Relaxed structures from a DFT study of gaseous MoCpH2; name: (cyclopentadienyl)dihydridomolybdenum

They can include metastable forms and fragments. An ion may have rearranged or come apart. Learned potentials proposed many of the starting structures.

The neutral form of MoCpH2 (5 C, 7 H and 1 Mo atoms, quartet), relaxed in ωB97X-D3(BJ):
13
pbc="F F F"
Mo 0.545 0.758 -1.022
C -0.466 0.641 1.094
C -1.421 0.137 0.182
C -0.889 -1.052 -0.415
C 0.396 -1.283 0.125
C 0.683 -0.21 1.027
H -0.562 1.538 1.703
H -2.4 0.57 -0.024
H -1.395 -1.676 -1.153
H 1.068 -2.101 -0.128
H 1.598 -0.092 1.608
H 0.952 2.455 -0.957
H 1.891 0.316 -2.042

The cation of MoCpH2 (5 C, 7 H and 1 Mo atoms, charge +1, triplet), relaxed in ωB97X-D3(BJ):
13
pbc="F F F"
Mo 0.787 0.013 -1.042
C -0.255 0.88 0.742
C -1.238 0.369 -0.161
C -1.098 -1.057 -0.24
C -0.01 -1.431 0.577
C 0.528 -0.238 1.166
H -0.152 1.911 1.076
H -1.991 0.963 -0.683
H -1.716 -1.73 -0.837
H 0.366 -2.444 0.724
H 1.378 -0.195 1.85
H 1.515 1.685 -1.244
H 1.886 1.275 -1.927

The anion of MoCpH2 (5 C, 7 H and 1 Mo atoms, charge -1, quintet), relaxed in ωB97X-D3(BJ):
13
pbc="F F F"
Mo 0.69 0.826 -1.042
C -0.442 0.605 1.163
C -1.373 0.154 0.182
C -0.849 -1.028 -0.408
C 0.406 -1.306 0.209
C 0.643 -0.313 1.199
H -0.553 1.492 1.789
H -2.316 0.639 -0.077
H -1.316 -1.613 -1.201
H 1.061 -2.146 -0.027
H 1.52 -0.247 1.845
H 0.747 2.606 -1.257
H 1.782 0.331 -2.375
